Relaxed structures from a DFT study of Si on Ga's site at the extrinsic stacking fault on (111) in GaAs (F-43m)

They can include metastable forms, forms that only their symmetry keeps from distorting, and reference structures, such as a clean host or a free molecule. Many lattices were held, and may come from another functional. Learned potentials proposed many of the starting structures, and made any amorphous part.

A periodic cell with the fault and a point defect at one site (84 As, 83 Ga and 1 Si atoms, charge +1), relaxed in r2SCAN:
168
Lattice="12.0318 -6.9465 0 0 13.8931 0 0 0 22.9622" pbc="T T T"
Ga 10.051 -3.459 0
Ga 4.012 -0.028 0.001
Ga 1.981 3.489 0.001
Ga 10.002 3.488 0.001
Ga 8.021 6.919 0
Ga 2.03 10.433 0.001
As 6.016 -3.473 2.438
As 10.019 -3.466 2.444
As -0.001 0.001 2.377
As 4.019 0.003 2.445
As 8.021 0 2.437
As 2.012 3.481 2.445
As 6.014 3.473 2.438
As 10.023 3.465 2.445
As -0.001 6.948 2.439
As 4.01 6.947 2.437
As 8.011 6.95 2.444
As 2.007 10.411 2.445
Ga 2.026 -1.169 3.242
Ga 0 2.341 3.241
Ga 10.004 5.777 3.242
Ga 8.016 -4.627 3.267
Ga 6.024 -1.161 3.265
Ga 10.026 -1.147 3.265
Ga 4.015 2.319 3.267
Ga 8.012 2.311 3.265
Ga 2.005 5.8 3.265
Ga 6.007 5.785 3.265
Ga -0.001 9.257 3.267
Ga 4.018 9.257 3.265
As 8.02 -4.63 5.715
As 1.995 -1.151 5.696
As 6.016 -1.156 5.714
As 10.025 -1.158 5.714
As 0 2.303 5.695
As 4.012 2.317 5.715
As 8.023 2.315 5.714
As 2.007 5.788 5.714
As 6.016 5.79 5.714
As 10.037 5.796 5.695
As 0 9.26 5.715
As 4.009 9.261 5.714
Ga 10.025 -5.787 6.534
Ga 4.006 -2.313 6.527
Ga 8.021 -2.314 6.541
Ga 2.008 1.159 6.534
Ga 6.018 1.159 6.541
Ga 10.027 1.157 6.541
Ga 0 4.626 6.526
Ga 4.012 4.632 6.541
Ga 8.026 4.634 6.526
Ga 2.006 8.103 6.541
Ga 6.015 8.105 6.541
Ga 0 11.576 6.535
As 10.028 -5.79 9.001
As 4.008 -2.314 8.997
As 8.021 -2.316 9.006
As 2.005 1.157 9.001
As 6.017 1.158 9.007
As 10.027 1.157 9.007
As 0.001 4.626 8.996
As 4.012 4.631 9.006
As 8.025 4.633 8.996
As 2.006 8.103 9.007
As 6.016 8.104 9.006
As 0.001 11.578 9.001
Ga 8.022 -4.632 9.822
Ga 2.005 -1.158 9.822
Ga 6.014 -1.159 9.823
Ga 10.029 -1.16 9.822
Ga 0 2.314 9.822
Ga 4.01 2.314 9.823
Ga 8.022 2.318 9.823
Ga 2.003 5.786 9.822
Ga 6.019 5.787 9.822
Ga 10.027 5.788 9.822
Ga 0 9.262 9.823
Ga 4.01 9.264 9.823
As 8.024 -4.633 12.275
As 2.007 -1.159 12.276
As 6.017 -1.161 12.277
As 10.031 -1.158 12.276
As 0.002 2.315 12.276
As 4.011 2.314 12.276
As 8.022 2.317 12.277
As 2.005 5.788 12.276
As 6.018 5.786 12.276
As 10.028 5.788 12.276
As 0.002 9.263 12.276
As 4.014 9.263 12.277
Ga 6.02 -3.476 13.1
Ga 10.027 -3.474 13.097
Ga 0.001 -0.001 13.094
Ga 4.012 -0.001 13.097
Ga 8.023 -0.001 13.093
Ga 2.007 3.472 13.097
Ga 6.014 3.47 13.101
Ga 10.028 3.472 13.097
Ga 0.001 6.949 13.101
Ga 4.012 6.946 13.093
Ga 8.022 6.946 13.097
Ga 2.007 10.419 13.097
As 6.025 -3.478 15.575
As 10.028 -3.471 15.57
As 0.002 -0.001 15.567
As 4.015 -0.002 15.57
As 8.023 -0.001 15.566
As 2.007 3.475 15.57
As 6.01 3.468 15.575
As 10.026 3.471 15.57
As 4.012 6.946 15.566
As 8.021 6.944 15.57
As 0.002 6.955 15.575
As 2.01 10.418 15.57
Ga 8.032 -4.637 16.396
Ga 2.008 -1.159 16.376
Ga 6.022 -1.161 16.385
Ga 10.029 -1.154 16.385
Ga 0.002 2.316 16.375
Ga 4.004 2.31 16.397
Ga 8.019 2.313 16.385
Ga 2.007 5.793 16.385
Ga 6.014 5.785 16.385
Ga 10.027 5.787 16.375
Ga 0.002 9.272 16.397
Ga 4.017 9.26 16.385
As 2.015 -1.163 18.838
As 6.023 -1.162 18.845
As 10.028 -1.151 18.844
As 0.001 2.325 18.837
As 8.016 2.312 18.845
As 2.006 5.795 18.845
As 6.011 5.785 18.844
As 10.018 5.783 18.838
As 4.018 9.259 18.845
As 8.034 -4.638 18.864
As 4 2.308 18.865
As 0.001 9.275 18.865
Ga 10.051 -5.802 19.647
Ga 1.983 1.144 19.647
Ga 0.001 11.605 19.647
Ga 4.022 -2.321 19.657
Ga 8.03 -2.316 19.663
Ga 6.013 1.151 19.664
Ga 10.024 1.164 19.663
Ga 0.001 4.642 19.656
Ga 4.004 4.631 19.663
Ga 8.012 4.625 19.656
Ga 2.01 8.111 19.663
Ga 6.021 8.097 19.663
As 10.076 -5.817 22.143
As 4.024 -2.323 22.116
As 8.036 -2.327 22.121
As 1.957 1.13 22.143
As 5.999 1.151 22.122
As 10.03 1.176 22.122
As 0 4.647 22.115
As 3.996 4.62 22.121
As 8.007 4.623 22.115
As 2.002 8.123 22.121
As 6.033 8.098 22.121
As 0 11.634 22.143
Ga 6.029 -3.48 22.949
Si 0 0.001 22.944
Ga 8.021 0 22.947
Ga 6.003 3.466 22.949
Ga 4.011 6.947 22.947
Ga 0.001 6.962 22.949
